Relaxed structures from a DFT study of gaseous LuMe2; name: dimethyllutetium

They can include metastable forms and fragments. An ion may have rearranged or come apart. Learned potentials proposed many of the starting structures.

The neutral form of LuMe2 (2 C, 6 H and 1 Lu atoms, doublet), relaxed in ωB97X-D3(BJ):
9
pbc="F F F"
Lu 0.088 -1.176 0.392
C -1.279 0.356 1.38
H -1.246 1.34 0.894
H -1.017 0.516 2.436
H -2.331 0.033 1.369
C 1.28 -0.371 -1.374
H 1.027 -0.893 -2.309
H 1.116 0.699 -1.557
H 2.363 -0.504 -1.231

The cation of LuMe2 (2 C, 6 H and 1 Lu atoms, charge +1, singlet), relaxed in ωB97X-D3(BJ):
9
pbc="F F F"
Lu -1.073 -0.798 -0.467
C -1.121 1.251 0.335
H -2.111 1.718 0.383
H -0.699 1.264 1.348
H -0.478 1.904 -0.269
C 1.069 -1.289 -0.357
H 1.418 -1.213 0.681
H 1.344 -2.284 -0.725
H 1.651 -0.554 -0.928

The anion of LuMe2 (2 C, 6 H and 1 Lu atoms, charge -1, singlet), relaxed in ωB97X-D3(BJ):
9
pbc="F F F"
Lu 0.125 -1.235 0.449
C -1.392 0.328 1.276
H -2.061 0.751 0.509
H -0.906 1.177 1.784
H -2.035 -0.164 2.025
C 1.388 -0.319 -1.282
H 0.793 0.065 -2.126
H 2.043 0.502 -0.949
H 2.046 -1.106 -1.687
